Relaxed crystal structures

TiVO2 (Pbcm), relaxed in r2SCAN+U:
{"group": "Pbcm", "cell": {"a": 2.949, "b": 5.127, "c": 10.688}, "sites": [["Ti", "4d", 0.2431, 0.0883, 0.25], ["V", "4c", 0.738, 0.25, 0], ["O", "8e", 0.2477, 0.0805, 0.6217]]}

MgNb2O4 (Pnnm), relaxed in r2SCAN+U:
{"group": "Pnnm", "cell": {"a": 5.013, "b": 10.758, "c": 2.917}, "sites": [["Mg", "2a", 0, 0, 0], ["Nb", "4g", 0.9926, 0.2601, 0], ["O", "4g", 0.3067, 0.1291, 0], ["O", "4g", 0.3472, 0.3742, 0]]}

MgNb2O4 (Pnnm), relaxed in r2SCAN+U:
{"group": "Pnnm", "cell": {"a": 5.033, "b": 10.604, "c": 2.924}, "sites": [["Mg", "2a", 0, 0, 0], ["Nb", "4g", 0.646, 0.2428, 0], ["O", "4g", 0.2974, 0.1328, 0], ["O", "4g", 0.3336, 0.3801, 0]]}

Nb3VO5 (P-1), relaxed in r2SCAN+U:
{"group": "P-1", "cell": {"a": 5.268, "b": 6.801, "c": 6.776, "alpha": 106.52, "beta": 81.53, "gamma": 74.14}, "sites": [["Nb", "2i", 0.0325, 0.2971, 0.0772], ["Nb", "2i", 0.635, 0.1258, 0.183], ["Nb", "2i", 0.1395, 0.9441, 0.2454], ["V", "2i", 0.227, 0.5828, 0.4426], ["O", "2i", 0.5474, 0.8287, 0.0768], ["O", "2i", 0.0949, 0.6366, 0.1761], ["O", "2i", 0.6442, 0.4368, 0.2795], ["O", "2i", 0.1825, 0.2649, 0.3458], ["O", "2i", 0.7581, 0.0977, 0.4537]]}

Nb3VO5 (P-1), relaxed in r2SCAN+U:
{"group": "P-1", "cell": {"a": 5.3, "b": 5.243, "c": 8.098, "alpha": 83.74, "beta": 91.48, "gamma": 81.15}, "sites": [["Nb", "2i", 0.2903, 0.0845, 0.1363], ["Nb", "2i", 0.1272, 0.1668, 0.7934], ["Nb", "2i", 0.7971, 0.3377, 0.0342], ["V", "2i", 0.9286, 0.2873, 0.4254], ["O", "2i", 0.8538, 0.0597, 0.6395], ["O", "2i", 0.6607, 0.1781, 0.2563], ["O", "2i", 0.457, 0.2789, 0.9107], ["O", "2i", 0.2121, 0.3595, 0.5606], ["O", "2i", 0.0825, 0.442, 0.2025]]}

MgNb3O5 (P-1), relaxed in r2SCAN+U:
{"group": "P-1", "cell": {"a": 5.332, "b": 5.336, "c": 8.259, "alpha": 86.16, "beta": 91.73, "gamma": 79.53}, "sites": [["Nb", "2i", 0.2804, 0.0853, 0.1428], ["Nb", "2i", 0.1252, 0.1676, 0.7891], ["Nb", "2i", 0.7848, 0.3213, 0.0386], ["Mg", "2i", 0.89, 0.2806, 0.4471], ["O", "2i", 0.8546, 0.0426, 0.649], ["O", "2i", 0.6531, 0.1779, 0.2512], ["O", "2i", 0.4509, 0.2552, 0.9206], ["O", "2i", 0.1941, 0.3488, 0.5857], ["O", "2i", 0.0859, 0.4544, 0.1622]]}

Nb3VO5 (P21/m), relaxed in r2SCAN+U:
{"group": "P2_1/m", "cell": {"a": 6.576, "b": 4.244, "c": 7.109, "beta": 94.68}, "sites": [["V", "2e", 0.1413, 0.25, 0.973], ["Nb", "2e", 0.3297, 0.25, 0.5635], ["Nb", "2e", 0.9481, 0.25, 0.3687], ["Nb", "2e", 0.5574, 0.25, 0.1806], ["O", "2e", 0.0341, 0.25, 0.6813], ["O", "2e", 0.4403, 0.25, 0.8733], ["O", "2e", 0.8518, 0.25, 0.0681], ["O", "2e", 0.6387, 0.25, 0.4844], ["O", "2e", 0.2617, 0.25, 0.2584]]}
